Relaxed structures from a DFT study of these cases:
- an O vacancy with added 2 F near the interface of amorphous SiO2 on amorphous InGaZnO4 (model 2)
- an O vacancy near the interface of amorphous SiO2 on amorphous InGaZnO4 (model 2)

They can include metastable forms and reference structures, such as a clean host or a free molecule. Learned potentials proposed many of the starting structures, and made any amorphous part.

A periodic cell (F2Ga20In20O149Si35Zn20), relaxed in r2SCAN:
246
Lattice="11 0 0 0 11 0 0 0 26.7144" pbc="T T T"
O 3.486 9.022 0.131
Zn 9.032 1.119 0.25
O 6.999 1.48 0.184
In 8.661 5.937 0.272
O 7.282 4.029 0.536
Zn 10.791 3.368 0.699
O 6.819 6.867 0.685
Zn 5.876 0.194 0.958
O 6.665 9.429 0.957
O 9.707 10.467 0.992
Ga 2.511 10.478 1.079
Zn 2.644 7.536 1.232
O 9.686 7.739 1.28
O 3.98 6.245 1.68
O 4.204 0.035 1.768
Zn 2.4 2.484 1.762
O 1.397 9.139 1.796
O 9.529 2.333 1.857
O 1.062 4.005 2.066
O 1.607 0.802 2.154
O 9.154 5.295 2.237
In 8.43 9.219 2.263
Zn 10.56 0.657 2.467
Zn 10.698 6.615 2.492
In 7.904 3.431 2.585
In 5.759 6.614 2.554
O 3.603 3.317 2.933
O 1.508 6.817 2.96
In 2.853 5.212 3.173
O 6.619 1.988 3.367
O 7.468 7.612 3.449
Ga 4.567 10.256 3.435
Ga 1.646 8.589 3.632
O 8.946 10.777 3.553
O 6.76 5.042 3.656
O 3.538 8.751 3.698
In 0.048 3.577 3.822
O 6.369 10.18 3.752
Ga 8.488 5.949 3.933
Zn 4.838 2.38 4.036
Zn 1.921 0.801 4.274
O 0.172 1.606 4.275
Ga 7.372 0.655 4.434
O 4.445 6.239 4.401
O 3.863 0.613 4.478
O 9.151 4.054 4.474
O 10.046 6.771 4.496
O 0.922 9.993 4.622
O 1.542 4.622 5.084
Zn 6.879 8.667 5.11
Zn 10.085 0.073 5.169
Ga 5.719 5.13 5.34
Ga 3.726 7.693 5.443
O 4.561 3.628 5.6
O 1.804 7.762 5.553
O 8.633 1.323 5.664
O 5.03 8.994 5.96
Ga 2.761 3.599 6.138
O 6.669 6.718 6.11
O 8.298 9.553 6.104
O 6.17 0.955 6.229
In 0.259 6.315 6.152
O 2.372 1.778 6.294
O 7.03 4.213 6.421
In 4.298 0.062 6.504
In 9.034 3.223 6.454
Ga 1.096 9.455 6.466
O 10.989 10.945 6.94
O 3.996 6.641 7.021
O 9.554 5.291 7.156
Zn 7.845 0.367 7.293
Zn 6.14 2.673 7.27
Ga 7.734 5.778 7.331
O 2.693 9.875 7.263
Ga 0.894 1.458 7.421
O 10.896 2.998 7.442
O 10.87 8.3 7.449
Zn 5.576 7.736 7.482
Ga 9.049 8.822 7.577
O 2.803 4.097 7.899
O 8.03 2.252 8.147
O 1.076 6.081 8.196
Ga 2.979 5.936 8.356
O 8.196 7.39 8.359
O 4.426 0.613 8.581
Zn 0.017 4.484 8.7
O 8.369 10.111 8.785
Zn 3.334 2.484 8.861
O 5.396 3.057 9.006
O 5.418 8.726 9.044
O 1.666 1.406 9.097
O 7.182 5.235 9.075
Ga 0.66 7.806 9.232
In 3.546 9.709 9.17
O 2.574 7.748 9.546
Ga 8.592 2.689 9.824
O 4.153 5.741 9.815
Ga 8.709 6.161 9.816
Ga 5.644 4.638 9.921
O 0.484 9.56 10.039
Zn 9.822 10.569 10.021
O 9.955 1.499 10.174
O 9.482 4.372 10.163
O 10.329 7.047 10.239
In 7.032 8.942 10.291
In 5.269 1.339 10.426
Ga 0.688 1.987 10.517
O 3.674 2.63 10.844
O 1.036 3.812 10.819
O 7.343 2.149 11.11
Ga 3.684 7.082 11.124
O 3.487 10.589 11.055
O 7.877 7.118 11.176
O 6.087 10.617 11.303
O 8.721 9.736 11.525
Ga 2.736 3.916 11.65
In 1.562 10.117 11.73
O 5.894 4.737 11.753
Zn 10.576 4.677 11.912
O 5.292 7.863 11.856
O 0.907 1.103 12.1
O 2.967 5.688 12.232
In 9.655 7.945 12.242
O 2.698 8.267 12.28
In 7.615 0.39 12.444
Zn 6.92 3.391 12.674
In 6.68 6.416 12.764
In 4.39 9.641 12.752
O 10.773 6.301 12.86
Zn 1.456 7.054 13.179
O 0.295 9.069 13.292
O 2.596 3.42 13.424
O 6.163 1.843 13.481
O 8.079 4.744 13.524
O 10.341 3.469 13.607
O 8.154 7.592 13.823
O 2.437 10.497 13.792
O 8.972 0.735 13.851
In 0.956 2.106 13.888
O 5.606 10.477 14.178
In 3.458 5.09 14.255
O 5.272 6.235 14.401
Si 1.13 9.864 14.474
Si 9.174 4.107 14.57
Si 5.605 0.992 14.752
O 0.164 0.082 14.988
O 2.169 6.512 15.099
Si 9.522 10.995 15.142
O 4.15 1.523 15.248
Si 8.156 8.121 15.35
O 8.968 9.504 15.337
O 8.293 3.042 15.425
O 4.018 8.26 15.596
O 1.641 2.48 15.735
O 9.852 5.027 15.746
Si 5.289 7.257 15.695
O 1.421 8.925 15.748
O 6.589 8.171 15.79
O 6.599 1.149 16.037
Si 3.167 2.426 16.139
O 3.893 3.994 16.131
Si 2.518 7.79 16.057
O 9.192 0.803 16.493
Si 7.981 1.867 16.483
O 8.838 7.238 16.499
O 5.077 6.245 16.945
Si 9.395 5.847 17.072
Si 4.634 4.767 17.415
O 2.562 7.586 17.645
O 3.174 2.011 17.688
O 5.903 3.927 17.873
O 8.248 5.07 17.912
O 7.95 2.429 17.994
O 10.559 6.207 18.138
O 0.774 0.799 18.38
Si 7.392 3.842 18.511
O 3.579 4.857 18.609
Si 2.017 1.808 18.793
Si 2.579 7.956 19.221
O 9.871 9.814 19.206
O 1.354 3.2 19.282
Si 10.863 0.084 19.531
O 3.012 9.478 19.535
Si 10.838 6.589 19.697
O 1.123 7.56 19.78
O 2.886 1.119 19.978
O 3.645 7.048 20.011
O 7.364 3.858 20.123
Si 3.746 5.45 20.117
O 9.939 1.186 20.299
O 9.66 7.474 20.4
O 0.074 5.188 20.495
Si 9.258 9.042 20.544
O 0.948 10.537 20.617
Si 2.546 10.654 20.564
Si 1.198 4.023 20.672
O 5.203 5.167 20.673
O 7.659 9.116 20.871
O 2.602 4.77 21.014
Si 6.459 4.439 21.333
O 7.733 0.618 21.746
Si 9.362 0.648 21.727
O 0.915 2.942 21.829
O 9.774 10.03 21.778
O 3.144 10.596 22.04
O 7.274 5.559 22.146
Si 7.196 10.105 22.111
O 5.602 9.957 22.198
O 5.898 3.269 22.287
O 9.969 1.541 22.912
Si 4.406 10.652 23.026
Si 0.349 2.351 23.221
O 8.62 7.581 23.24
Si 8.211 6.039 23.348
O 4.937 1.116 23.468
O 9.461 5.056 23.461
O 7.777 9.888 23.62
Si 5.343 2.66 23.661
O 1.329 1.31 24.023
O 3.98 3.383 24.216
O 0.213 3.526 24.272
O 0.933 5.879 24.326
Si 8.787 8.814 24.323
O 3.95 9.886 24.362
Si 10.584 4.996 24.649
F 7.35 5.829 24.706
O 6.503 2.916 24.785
O 3.131 7.348 24.765
O 10.22 9.344 24.778
F 9.823 6.692 25.314
Si 2.029 6.33 25.4
Si 3.952 8.621 25.357
O 5.501 8.174 25.479
Si 1.213 1.252 25.647
O 8.047 8.4 25.725
Si 3.48 3.521 25.751
O 2.794 4.965 25.966
O 10.056 4.587 26.173
O 1.568 10.779 26.205
O 10.803 1.74 26.26
O 2.39 2.354 26.258
Si 6.407 2.959 26.414
Si 6.686 8.249 26.539
O 1.278 7.117 26.605
O 4.787 3.176 26.697
In 10.934 8.967 26.693

A periodic cell (F2Ga20In20O149Si35Zn20), relaxed in r2SCAN:
246
Lattice="11 0 0 0 11 0 0 0 26.7144" pbc="T T T"
In 10.965 8.975 0.038
O 6.957 1.453 0.104
O 3.487 8.999 0.125
Zn 8.991 1.111 0.22
In 8.469 5.866 0.151
O 7.26 3.971 0.452
Zn 10.698 3.454 0.631
O 6.674 6.865 0.715
O 6.783 9.464 0.848
Zn 5.864 0.163 0.919
O 9.708 10.478 0.968
Ga 2.513 10.468 1.091
Zn 2.64 7.525 1.248
O 9.665 7.718 1.247
Zn 2.32 2.497 1.744
O 3.935 6.202 1.689
O 9.49 2.348 1.778
O 1.405 9.128 1.81
O 4.212 10.997 1.761
O 0.986 4.021 2.032
O 9.063 5.28 2.132
O 1.596 0.787 2.155
In 8.445 9.197 2.25
Zn 10.537 0.68 2.439
Zn 10.677 6.543 2.389
In 7.859 3.417 2.542
In 5.698 6.619 2.587
O 3.51 3.287 2.962
O 1.465 6.799 2.952
In 2.813 5.203 3.19
O 6.585 1.974 3.341
O 7.447 7.604 3.438
Ga 4.553 10.235 3.442
O 8.929 10.777 3.525
O 6.725 5.03 3.638
Ga 1.617 8.56 3.642
O 3.521 8.727 3.692
O 6.357 10.16 3.733
In 0.031 3.579 3.818
Ga 8.465 5.934 3.867
Zn 4.804 2.367 4.015
O 0.141 1.602 4.24
Zn 1.898 0.795 4.265
Ga 7.35 0.645 4.412
O 9.114 4.035 4.416
O 4.417 6.226 4.412
O 10.039 6.714 4.434
O 3.844 0.595 4.473
O 0.9 9.983 4.619
O 1.522 4.613 5.08
Zn 6.872 8.655 5.105
Zn 10.067 0.061 5.15
Ga 5.706 5.113 5.334
Ga 3.707 7.688 5.45
O 1.782 7.751 5.543
O 8.613 1.314 5.64
O 4.545 3.614 5.588
O 5.018 8.988 5.951
Ga 2.746 3.588 6.133
In 0.231 6.311 6.128
O 6.643 6.706 6.109
O 8.297 9.541 6.089
O 6.157 0.943 6.218
O 2.344 1.769 6.276
In 9.013 3.216 6.422
O 7.017 4.2 6.413
In 4.283 0.055 6.501
Ga 1.075 9.456 6.465
O 10.969 10.946 6.93
O 3.973 6.645 7.025
O 9.536 5.282 7.122
Zn 7.838 0.359 7.28
Zn 6.132 2.658 7.268
Ga 7.72 5.771 7.323
O 2.679 9.861 7.257
Ga 0.873 1.459 7.418
O 10.876 2.999 7.413
O 10.854 8.293 7.436
Zn 5.561 7.728 7.481
Ga 9.033 8.814 7.575
O 2.797 4.091 7.891
O 8.026 2.242 8.133
O 1.056 6.07 8.18
Ga 2.962 5.93 8.359
O 8.187 7.378 8.352
O 4.408 0.606 8.576
Zn 10.984 4.482 8.676
O 8.354 10.104 8.776
Zn 3.325 2.482 8.863
O 5.395 3.047 9.004
O 5.406 8.72 9.043
O 1.65 1.416 9.091
O 7.181 5.222 9.068
Ga 0.649 7.795 9.224
In 3.53 9.698 9.168
O 2.562 7.728 9.539
Ga 8.584 2.673 9.816
O 4.157 5.735 9.809
Ga 8.702 6.152 9.817
Ga 5.644 4.628 9.923
O 0.48 9.555 10.026
Zn 9.808 10.556 10.018
O 9.951 1.487 10.162
O 9.478 4.359 10.157
O 10.317 7.046 10.232
In 7.014 8.929 10.301
In 5.265 1.33 10.421
Ga 0.679 1.981 10.525
O 3.674 2.624 10.84
O 1.028 3.8 10.842
O 7.345 2.133 11.111
Ga 3.693 7.071 11.123
O 3.475 10.578 11.052
O 7.877 7.106 11.182
O 6.074 10.61 11.301
O 8.708 9.723 11.519
Ga 2.731 3.902 11.658
In 1.55 10.11 11.727
O 5.918 4.729 11.751
Zn 10.564 4.648 11.936
O 5.298 7.856 11.859
O 0.897 1.098 12.11
O 2.983 5.674 12.232
In 9.658 7.938 12.245
O 2.694 8.255 12.27
In 7.597 0.37 12.461
Zn 6.94 3.382 12.678
In 6.7 6.403 12.776
In 4.376 9.631 12.759
O 10.776 6.288 12.85
Zn 1.468 7.02 13.161
O 0.288 9.074 13.281
O 2.612 3.406 13.43
O 6.185 1.845 13.5
O 10.341 3.442 13.643
O 8.086 4.715 13.569
O 8.187 7.567 13.844
O 2.43 10.494 13.79
O 8.935 0.634 13.898
In 0.973 2.091 13.91
O 5.599 10.485 14.167
In 3.489 5.072 14.255
O 5.301 6.218 14.398
Si 1.125 9.854 14.471
Si 9.177 4.073 14.621
Si 5.612 0.991 14.763
O 0.165 0.069 15.01
O 2.182 6.49 15.069
Si 9.524 10.934 15.192
O 4.161 1.54 15.251
Si 8.173 8.07 15.384
O 9.057 9.413 15.423
O 8.306 2.999 15.475
O 4.029 8.25 15.527
O 1.667 2.504 15.747
Si 5.31 7.264 15.674
O 1.428 8.899 15.729
O 9.853 4.984 15.806
O 6.592 8.207 15.752
Si 2.539 7.773 16.015
O 6.592 1.123 16.061
Si 3.194 2.452 16.15
O 3.93 4.016 16.152
O 9.177 0.75 16.533
Si 7.974 1.826 16.532
O 8.723 7.122 16.555
O 5.118 6.268 16.937
Si 9.401 5.79 17.149
Si 4.696 4.789 17.43
O 2.636 7.559 17.595
O 3.208 2.048 17.699
O 5.974 3.956 17.868
O 7.93 2.36 18.054
O 8.362 4.966 18.082
O 10.599 6.241 18.141
O 0.753 0.952 18.399
Si 7.408 3.777 18.616
O 3.677 4.882 18.655
Si 2.051 1.886 18.81
Si 2.676 7.973 19.159
O 9.816 9.999 19.201
O 1.449 3.292 19.316
O 3.051 9.523 19.41
Si 10.86 0.211 19.543
Si 10.92 6.646 19.69
O 1.248 7.556 19.744
O 2.906 1.151 19.975
O 3.774 7.116 19.966
Si 3.845 5.52 20.148
O 7.262 3.712 20.223
O 9.827 7.655 20.325
O 9.973 1.286 20.402
O 0.175 5.263 20.516
Si 9.322 9.155 20.54
O 0.975 10.557 20.54
Si 2.577 10.656 20.48
Si 1.294 4.107 20.707
O 5.283 5.241 20.757
O 7.732 9.158 20.93
O 2.688 4.865 21.055
F 8.701 5.775 21.38
Si 6.327 4.239 21.451
Si 9.42 0.694 21.82
O 9.858 10.092 21.808
O 1.025 2.995 21.859
O 3.202 10.511 21.935
O 7.799 0.608 21.965
O 5.533 2.99 22.125
Si 7.267 10.065 22.223
O 5.672 9.939 22.318
O 6.962 4.993 22.723
O 10.067 1.601 22.984
Si 8.389 5.752 22.969
Si 4.366 10.557 23.03
Si 0.505 2.319 23.225
O 8.728 7.311 23.29
O 9.628 4.811 23.431
O 4.776 0.999 23.622
Si 5.171 2.557 23.627
O 7.867 9.676 23.688
O 1.396 1.21 24.037
O 3.843 3.331 24.206
O 0.869 5.998 24.32
Si 8.835 8.538 24.331
O 3.786 9.736 24.28
O 0.534 3.467 24.354
Si 10.747 4.85 24.556
O 6.38 2.858 24.691
O 3.201 7.223 24.848
O 10.287 8.986 24.808
F 7.784 5.624 24.881
Si 1.999 6.312 25.436
O 5.547 8.28 25.426
Si 3.953 8.568 25.358
Si 1.191 1.223 25.663
O 8.11 8.066 25.744
Si 3.411 3.481 25.753
O 2.659 4.891 25.982
O 10.197 4.882 26.101
O 10.768 1.776 26.212
O 1.497 10.747 26.248
O 2.373 2.286 26.305
Si 6.354 2.926 26.319
Si 6.699 8.214 26.519
O 1.261 7.113 26.63
O 4.749 3.182 26.666

A periodic cell (F2Ga20In20O149Si35Zn20), relaxed in r2SCAN:
246
Lattice="11 0 0 0 11 0 0 0 26.7144" pbc="T T T"
O 4.819 3.302 0.007
In 10.961 9.058 0.047
O 3.446 9.053 0.135
O 6.993 1.518 0.21
In 8.603 5.927 0.234
Zn 9.04 1.228 0.311
O 7.353 4.037 0.502
Zn 10.783 3.558 0.734
O 6.741 6.851 0.699
O 6.802 9.46 0.806
Zn 5.893 0.16 0.908
O 9.72 10.554 1
Ga 2.522 10.53 1.087
Zn 2.622 7.573 1.242
O 9.654 7.787 1.249
O 3.938 6.272 1.694
O 4.234 0.044 1.75
Zn 2.41 2.542 1.807
O 1.385 9.209 1.812
O 9.557 2.439 1.894
O 1.084 4.069 2.147
O 1.637 0.849 2.182
O 9.109 5.353 2.235
In 8.431 9.26 2.257
Zn 10.673 6.637 2.443
Zn 10.579 0.723 2.48
In 7.898 3.483 2.617
In 5.718 6.639 2.573
O 3.628 3.376 2.957
O 1.471 6.871 2.955
In 2.812 5.252 3.193
O 6.622 2.038 3.391
O 7.441 7.657 3.438
Ga 4.562 10.289 3.434
O 8.942 10.818 3.548
Ga 1.627 8.626 3.642
O 6.742 5.083 3.669
O 3.525 8.788 3.699
O 6.372 10.212 3.711
In 0.032 3.606 3.862
Ga 8.469 6.009 3.933
Zn 4.84 2.416 4.057
Zn 1.92 0.833 4.298
O 0.164 1.631 4.287
Ga 7.37 0.686 4.431
O 4.425 6.269 4.414
O 3.867 0.644 4.481
O 9.136 4.104 4.49
O 10.031 6.816 4.492
O 0.911 10.028 4.634
O 1.531 4.661 5.112
Zn 6.872 8.703 5.099
Zn 10.075 0.093 5.175
Ga 5.703 5.16 5.351
Ga 3.711 7.726 5.45
O 4.555 3.654 5.632
O 1.791 7.791 5.555
O 8.629 1.351 5.667
O 5.029 9.022 5.95
O 6.663 6.745 6.11
O 8.294 9.577 6.095
O 6.166 0.974 6.225
Ga 2.75 3.63 6.155
In 0.237 6.347 6.152
O 2.358 1.805 6.292
O 7.017 4.239 6.428
In 4.295 0.083 6.508
In 9.017 3.252 6.464
Ga 1.083 9.48 6.475
O 3.986 6.67 7.025
O 10.978 10.967 6.951
O 9.54 5.32 7.167
Zn 7.838 0.394 7.294
Zn 6.122 2.698 7.268
Ga 7.721 5.803 7.336
O 2.69 9.889 7.258
Ga 0.881 1.483 7.423
O 10.884 3.023 7.441
O 10.852 8.319 7.446
Zn 5.572 7.761 7.477
Ga 9.031 8.842 7.575
O 2.788 4.121 7.917
O 8.016 2.274 8.149
O 1.063 6.103 8.193
Ga 2.969 5.965 8.363
O 8.175 7.418 8.37
O 4.417 0.623 8.582
Zn 0.017 4.501 8.706
O 8.355 10.133 8.778
Zn 3.327 2.505 8.872
O 5.385 3.067 9.011
O 5.406 8.738 9.045
O 1.66 1.425 9.095
O 7.173 5.249 9.077
Ga 0.646 7.816 9.23
In 3.534 9.718 9.169
O 2.563 7.753 9.542
Ga 8.584 2.697 9.826
O 4.151 5.755 9.817
Ga 8.7 6.168 9.821
Ga 5.637 4.648 9.924
O 0.481 9.573 10.024
Zn 9.814 10.574 10.014
O 9.948 1.506 10.169
O 9.473 4.379 10.167
O 10.315 7.062 10.239
In 7.026 8.939 10.285
In 5.259 1.341 10.429
Ga 0.68 1.993 10.518
O 1.028 3.817 10.819
O 3.667 2.633 10.854
O 7.337 2.147 11.109
Ga 3.676 7.082 11.129
O 3.471 10.594 11.053
O 7.862 7.113 11.184
O 6.073 10.612 11.299
O 8.713 9.731 11.512
Ga 2.724 3.917 11.66
In 1.546 10.117 11.727
O 5.889 4.734 11.756
Zn 10.563 4.667 11.919
O 5.279 7.859 11.866
O 0.894 1.102 12.098
O 2.961 5.688 12.238
In 9.637 7.941 12.248
O 2.68 8.267 12.27
In 7.603 0.386 12.433
Zn 6.907 3.384 12.68
In 4.37 9.639 12.747
In 6.662 6.408 12.774
O 10.756 6.295 12.857
Zn 1.44 7.05 13.168
O 0.288 9.062 13.287
O 2.577 3.421 13.432
O 6.157 1.83 13.475
O 10.331 3.442 13.591
O 8.063 4.717 13.552
O 8.136 7.571 13.828
O 2.425 10.497 13.79
O 8.935 0.641 13.873
In 0.951 2.089 13.896
O 5.547 10.481 14.186
In 3.435 5.09 14.269
O 5.259 6.222 14.423
Si 1.123 9.855 14.471
Si 9.172 4.069 14.574
Si 5.583 0.994 14.751
O 0.154 0.069 14.983
O 2.138 6.514 15.084
Si 9.518 10.918 15.156
O 4.155 1.587 15.26
O 8.333 2.972 15.427
Si 8.135 8.071 15.365
O 9.031 9.405 15.377
O 3.989 8.265 15.574
O 1.619 2.47 15.746
O 9.861 4.986 15.745
Si 5.264 7.271 15.698
O 6.562 8.194 15.772
O 1.404 8.924 15.753
O 6.594 1.106 16.023
Si 2.497 7.783 16.048
Si 3.142 2.448 16.162
O 3.803 4.044 16.188
O 9.176 0.713 16.508
Si 7.985 1.796 16.473
O 8.72 7.125 16.516
O 5.022 6.292 16.97
Si 9.418 5.795 17.082
Si 4.697 4.77 17.401
O 6.049 3.945 17.526
O 2.555 7.553 17.632
O 3.162 2.007 17.703
O 7.957 2.342 17.988
O 8.392 4.966 18.023
O 10.615 6.253 18.071
O 0.764 0.815 18.399
Si 7.39 3.773 18.429
Si 2.024 1.798 18.826
O 3.89 4.732 18.776
Si 2.591 7.941 19.205
O 9.842 9.806 19.203
O 1.402 3.185 19.364
Si 10.854 0.062 19.527
O 3.04 9.46 19.518
Si 10.864 6.608 19.645
O 1.124 7.607 19.768
O 2.898 1.086 19.989
O 7.064 3.73 19.991
O 3.654 7.027 19.983
Si 3.873 5.461 20.236
O 9.932 1.149 20.322
O 9.642 7.444 20.326
O 0.15 5.22 20.424
Si 9.238 8.998 20.53
O 0.949 10.497 20.593
Si 2.549 10.617 20.555
Si 1.246 4.067 20.717
O 7.643 9.067 20.898
O 5.287 5.371 20.977
O 2.675 4.766 21.062
Si 6.493 4.373 21.356
Si 9.369 0.565 21.734
O 7.744 0.548 21.805
O 9.78 9.954 21.776
O 0.856 3.091 21.942
O 7.727 5.125 22.049
O 3.128 10.561 22.039
O 5.591 9.944 22.249
Si 7.186 10.041 22.154
O 5.84 3.223 22.281
O 10.012 1.406 22.925
F 9.964 5.416 22.928
Si 4.375 10.645 23.042
O 8.773 7.522 23.165
Si 0.225 2.418 23.263
Si 8.142 6.032 23.329
O 4.877 1.115 23.498
Si 5.302 2.658 23.675
O 7.763 9.78 23.668
F 6.636 6.322 23.856
O 1.321 1.569 24.124
O 3.963 3.407 24.254
O 10.646 3.502 24.275
Si 8.8 8.694 24.295
O 0.787 5.934 24.373
O 3.887 9.896 24.374
Si 10.402 5.057 24.612
O 6.482 2.908 24.783
O 8.72 5.429 24.777
O 3.065 7.366 24.78
O 10.212 9.186 24.838
Si 1.93 6.373 25.418
Si 3.907 8.631 25.363
O 5.47 8.233 25.485
O 8.065 8.049 25.64
Si 1.226 1.386 25.736
Si 3.493 3.605 25.789
O 2.729 5.014 25.956
O 1.556 10.882 26.224
O 10.429 5.038 26.33
O 10.834 1.887 26.371
O 2.432 2.432 26.352
Si 6.417 2.992 26.41
Si 6.694 8.193 26.49
O 1.239 7.216 26.619

A periodic cell (F2Ga20In20O149Si35Zn20, charge +1, net moment 1 μB), relaxed in r2SCAN:
246
Lattice="11 0 0 0 11 0 0 0 26.7144" pbc="T T T"
O 3.451 9.059 0.125
Zn 9.015 1.163 0.231
O 6.971 1.495 0.193
In 8.661 5.938 0.288
O 7.281 4.037 0.541
Zn 10.779 3.41 0.678
O 6.853 6.896 0.71
Zn 5.822 0.204 0.908
O 6.528 9.408 1.055
Ga 2.476 10.493 1.083
O 9.639 10.519 1.053
Zn 2.643 7.57 1.242
O 9.652 7.818 1.407
Zn 2.384 2.504 1.732
O 3.977 6.268 1.674
O 4.174 0.066 1.778
O 9.529 2.362 1.838
O 1.374 9.159 1.818
O 1.055 4.022 2.048
O 1.585 0.83 2.168
O 9.171 5.306 2.239
In 8.342 9.241 2.313
Zn 10.563 0.694 2.479
Zn 10.692 6.667 2.541
In 7.905 3.443 2.589
In 5.755 6.627 2.555
O 3.574 3.327 2.931
O 1.514 6.839 2.974
In 2.849 5.232 3.163
O 6.616 2.027 3.41
Ga 4.591 10.275 3.425
O 7.448 7.62 3.485
Ga 1.646 8.614 3.641
O 9.016 10.823 3.557
O 6.765 5.054 3.652
O 3.544 8.783 3.711
In 0.057 3.594 3.812
O 6.41 10.21 3.772
Ga 8.487 5.955 3.939
Zn 4.815 2.407 4.025
Zn 1.927 0.834 4.309
O 0.151 1.61 4.264
O 4.448 6.252 4.397
O 3.887 0.62 4.492
Ga 7.307 0.713 4.518
O 9.155 4.046 4.469
O 10.04 6.769 4.52
O 0.896 10.013 4.642
O 1.542 4.641 5.079
Zn 6.895 8.663 5.149
Zn 10.07 0.014 5.203
Ga 5.723 5.143 5.338
Ga 3.737 7.707 5.439
O 4.566 3.64 5.605
O 1.812 7.785 5.553
O 8.665 1.299 5.686
O 5.051 9.007 5.966
O 8.394 9.549 6.047
Ga 2.762 3.625 6.135
O 6.664 6.727 6.121
O 6.209 0.963 6.243
In 0.266 6.321 6.17
O 2.347 1.804 6.25
O 7.045 4.223 6.406
In 4.326 0.058 6.513
In 9.06 3.251 6.459
Ga 1.115 9.457 6.479
O 10.997 10.973 6.929
O 3.996 6.654 7.014
O 9.559 5.307 7.151
Zn 6.145 2.713 7.28
Ga 7.745 5.792 7.331
O 2.703 9.902 7.269
Zn 7.87 0.408 7.359
Ga 0.905 1.49 7.422
O 10.91 3.027 7.451
Zn 5.57 7.732 7.505
O 10.892 8.321 7.459
Ga 9.067 8.829 7.577
O 2.811 4.11 7.897
O 8.04 2.288 8.142
O 1.088 6.093 8.203
Ga 2.99 5.955 8.362
O 8.201 7.407 8.35
O 4.444 0.638 8.572
Zn 0.07 4.483 8.754
O 8.386 10.123 8.766
Zn 3.356 2.507 8.868
O 5.407 3.076 9.013
O 5.429 8.766 9.035
O 1.69 1.423 9.086
O 7.197 5.245 9.07
Ga 0.677 7.826 9.247
In 3.55 9.736 9.184
O 2.589 7.765 9.544
Ga 8.61 2.706 9.834
O 4.179 5.769 9.807
Ga 8.724 6.173 9.817
Ga 5.662 4.659 9.931
O 0.504 9.585 10.04
Zn 9.825 10.572 10.039
O 9.977 1.508 10.137
O 9.494 4.386 10.171
O 10.333 7.073 10.232
In 7.015 8.934 10.327
In 5.275 1.354 10.446
Ga 0.706 1.992 10.514
O 3.682 2.651 10.843
O 1.045 3.829 10.79
O 7.359 2.156 11.104
Ga 3.706 7.098 11.131
O 3.5 10.619 11.062
O 7.89 7.118 11.18
O 6.095 10.633 11.305
O 8.722 9.741 11.52
Ga 2.739 3.938 11.651
In 1.574 10.134 11.744
O 5.914 4.75 11.757
O 5.32 7.888 11.845
Zn 10.585 4.679 11.929
O 0.917 1.122 12.1
O 2.99 5.704 12.23
In 9.668 7.954 12.251
O 2.722 8.286 12.28
In 7.616 0.392 12.465
Zn 6.948 3.403 12.675
O 10.801 6.316 12.846
In 6.699 6.423 12.78
In 4.399 9.659 12.768
Zn 1.478 7.073 13.193
O 0.314 9.079 13.297
O 2.588 3.441 13.418
O 6.185 1.86 13.478
O 8.101 4.757 13.522
O 10.355 3.48 13.609
O 8.996 0.752 13.845
O 8.174 7.605 13.826
O 2.451 10.509 13.796
In 0.965 2.115 13.902
O 5.647 10.495 14.169
In 3.467 5.097 14.267
O 5.278 6.253 14.398
Si 1.144 9.876 14.485
Si 9.191 4.122 14.577
Si 5.63 1.01 14.754
O 0.178 0.098 14.99
Si 9.535 0.014 15.146
O 2.186 6.529 15.101
O 4.166 1.532 15.223
O 8.978 9.525 15.333
O 8.308 3.061 15.434
Si 8.175 8.136 15.355
O 4.034 8.274 15.606
O 1.669 2.496 15.739
O 9.872 5.047 15.743
Si 5.304 7.269 15.699
O 6.607 8.179 15.789
O 1.437 8.938 15.757
O 6.614 1.177 16.044
Si 3.196 2.428 16.137
O 3.926 3.995 16.134
Si 2.534 7.803 16.069
O 9.205 0.823 16.496
Si 7.996 1.891 16.499
O 8.869 7.26 16.501
O 5.096 6.251 16.943
Si 9.419 5.865 17.072
Si 4.661 4.773 17.42
O 3.219 1.984 17.676
O 2.575 7.591 17.655
O 5.93 3.944 17.896
O 8.268 5.093 17.91
O 7.974 2.454 18.01
O 10.585 6.211 18.139
O 0.819 0.762 18.353
Si 7.421 3.87 18.529
O 3.604 4.859 18.612
Si 2.051 1.782 18.772
O 1.383 3.181 19.237
Si 2.593 7.95 19.236
O 9.905 9.777 19.183
Si 10.892 0.057 19.496
O 3.029 9.47 19.558
Si 10.86 6.572 19.703
O 1.139 7.548 19.798
O 2.909 1.11 19.975
O 3.657 7.041 20.024
O 7.409 3.916 20.145
Si 3.769 5.446 20.123
O 9.956 1.169 20.235
O 9.677 7.449 20.415
O 0.1 5.158 20.485
Si 9.271 9.021 20.521
Si 1.231 3.992 20.633
O 0.959 10.539 20.616
Si 2.558 10.652 20.574
O 5.225 5.184 20.692
O 7.668 9.097 20.838
O 2.626 4.74 21.005
Si 6.487 4.473 21.356
O 7.733 0.626 21.642
Si 9.359 0.639 21.654
O 9.772 10.026 21.747
O 0.96 2.879 21.771
Si 7.188 10.124 22.039
O 5.592 9.982 22.129
O 3.13 10.609 22.064
O 7.27 5.593 22.214
O 5.93 3.285 22.293
O 9.971 1.525 22.848
Si 4.423 10.661 23.009
Si 0.378 2.275 23.143
O 8.604 7.641 23.342
Si 8.199 6.102 23.409
O 4.958 1.123 23.462
O 9.467 5.143 23.512
O 7.751 9.963 23.56
Si 5.353 2.67 23.653
O 1.322 1.258 24.007
O 3.98 3.385 24.204
O 0.252 3.476 24.18
O 0.872 5.917 24.355
Si 8.723 8.932 24.363
O 4.017 9.884 24.36
Si 10.636 4.894 24.589
O 6.499 2.937 24.793
F 7.376 5.87 24.788
O 3.058 7.388 24.757
O 10.143 9.512 24.841
Si 1.995 6.351 25.418
Si 3.923 8.627 25.358
O 5.433 8.083 25.544
Si 1.186 1.253 25.632
F 9.756 7.003 25.59
Si 3.466 3.532 25.73
O 7.927 8.662 25.763
O 2.767 4.974 25.939
O 10.083 4.641 26.111
O 10.778 1.78 26.23
O 2.369 2.366 26.236
O 1.525 10.796 26.226
Si 6.388 2.979 26.416
O 1.264 7.12 26.645
Si 6.625 8.276 26.582
O 4.767 3.202 26.695
In 10.854 8.901 26.702
